Relaxed surfaces of LuInO3 (R-3)

Miller indices refer to the conventional cell with roughly a = 5.6 Å, c = 14.7 Å. A slab's termination, or an adsorbate's site, needn't be the most stable one. Unless it was free, the lattice is the bulk crystal's, which may come from another functional.

A (0001) slab (6 In, 6 Lu and 18 O atoms), relaxed in r2SCAN:
30
Lattice="5.5741 0 0 -2.787 4.8273 0 0 0 29.2887" pbc="T T F"
In 0 0 8.342
O 3.606 0.12 8.512
O 1.088 1.644 8.512
O 3.667 3.063 8.512
Lu 0 3.218 9.405
Lu 2.787 1.609 9.94
O -0.817 1.74 10.955
O 1.688 3.25 10.955
O -0.872 4.664 10.955
In 0 0 11.913
In 0 3.218 12.501
O 0.788 1.453 13.425
O -1.923 3.419 13.425
O 1.135 4.783 13.425
Lu 2.787 1.609 14.243
Lu 0 0 15.046
O 1.999 0.156 15.864
O 4.439 1.653 15.864
O 1.923 3.018 15.864
In 0 3.218 16.787
In 2.787 1.609 17.376
O 0.872 1.772 18.334
O -1.688 3.186 18.334
O 0.817 4.696 18.334
Lu 0 0 19.348
Lu 0 3.218 19.884
O -0.819 1.489 20.776
O 1.907 3.374 20.776
O -1.088 4.792 20.776
In 2.787 1.609 20.946

A (01-12) slab (6 In, 6 Lu and 18 O atoms), relaxed in r2SCAN:
30
Lattice="5.5741 0 0 0 5.8633 0 0 0 25.7304" pbc="T T F"
O 1.893 1.119 7.712
O 0.852 4.032 7.717
Lu 2.665 5.005 7.99
In 0.118 2.094 8.098
O 4.461 0.462 8.708
O 3.946 3.345 8.762
In 2.82 1.74 9.628
Lu 5.55 4.699 9.673
O 2.019 5.422 10.02
O 0.875 2.546 10.099
O 3.604 1.477 11.608
O 4.715 4.408 11.677
Lu 5.57 2.31 12.019
In 2.787 5.264 12.011
O 1.141 0.673 12.855
O 1.646 3.669 12.875
Lu 2.791 2.032 13.712
In 0 4.941 13.719
O 4.757 2.865 14.122
O 3.646 5.797 14.053
O 1.912 1.796 15.631
O 0.768 4.783 15.711
In 5.542 2.602 16.102
Lu 2.811 5.506 16.057
O 4.415 0.997 16.968
O 3.9 3.88 17.022
In 2.669 2.248 17.633
Lu 0.122 5.2 17.741
O 1.935 0.31 18.013
O 0.894 3.223 18.018

A (10-14) slab (8 In, 8 Lu and 24 O atoms), relaxed in r2SCAN:
40
Lattice="5.5741 0 0 0 8.09 0 0 0 26.9793" pbc="T T F"
O 1.778 2.081 7.768
O 4.844 3.473 8.583
O 0.764 7.242 8.581
Lu 0.183 1.362 8.744
In 0.094 5.27 9.032
Lu 2.874 2.941 9.216
In 2.667 7.12 9.48
O 3.69 0.832 9.689
O 2.067 4.973 9.652
O 4.386 6.085 10.509
O 1.153 1.991 10.582
O 3.641 3.127 11.494
O 1.991 7.234 11.52
In 2.804 1.121 11.82
Lu 2.784 5.059 11.839
In 0.015 2.732 12.246
Lu 5.545 6.852 12.209
O 0.773 4.71 12.545
O 4.726 0.701 12.669
O 1.648 1.818 13.49
O 3.927 5.863 13.489
O 0.848 6.98 14.31
O 4.801 2.971 14.434
In 5.559 4.949 14.733
Lu 0.029 0.829 14.771
Lu 2.79 2.622 15.141
In 2.77 6.56 15.159
O 3.583 0.447 15.459
O 1.934 4.554 15.485
O 4.421 5.69 16.398
O 1.188 1.597 16.47
O 3.507 2.708 17.328
O 1.884 6.85 17.291
In 2.907 0.561 17.499
Lu 2.7 4.74 17.764
In 5.48 2.411 17.948
Lu 5.391 6.319 18.236
O 4.81 0.439 18.399
O 0.73 4.208 18.396
O 3.796 5.6 19.211

A (11-20) slab (8 In, 8 Lu and 24 O atoms), relaxed in r2SCAN:
40
Lattice="5.8633 0 0 0.5641 8.0703 0 0 0 25.8714" pbc="T T F"
O 3.722 0.812 7.969
O 1.177 7 8.015
O 2.288 3.341 8.189
Lu 5.053 7.073 8.738
Lu 1.733 0.835 8.763
In 4.194 2.752 8.847
In 2.172 5.302 8.863
O 4.425 4.924 9.252
O 5.936 1.938 9.805
O 2.992 7.171 9.882
O 3.046 1.868 10.499
O 5.678 7.298 10.739
O 1.29 4.908 10.765
Lu 4.971 5.258 11.448
Lu 1.423 2.86 11.474
In 4.694 1.123 11.609
In 1.804 6.951 11.636
O 5.17 3.239 12.29
O 0.915 0.84 12.419
O 3.395 6.053 12.718
O 6.246 6.052 13.154
O 2.299 3.196 13.452
O 3.907 0.797 13.581
In 1.974 5.154 14.236
In 4.383 2.912 14.262
Lu 1.79 1.175 14.397
Lu 4.67 6.848 14.424
O 3.963 4.808 15.132
O 2.488 7.197 15.106
O 0.168 2.167 15.373
O 0.786 4.934 15.989
O 3.141 2.097 16.067
O 5.216 7.181 16.62
In 4.882 1.283 17.025
In 1.606 6.803 17.009
Lu 1.481 3.2 17.108
Lu 4.588 5.032 17.134
O 0.926 0.694 17.683
O 5.355 3.224 17.903
O 2.601 5.105 17.856
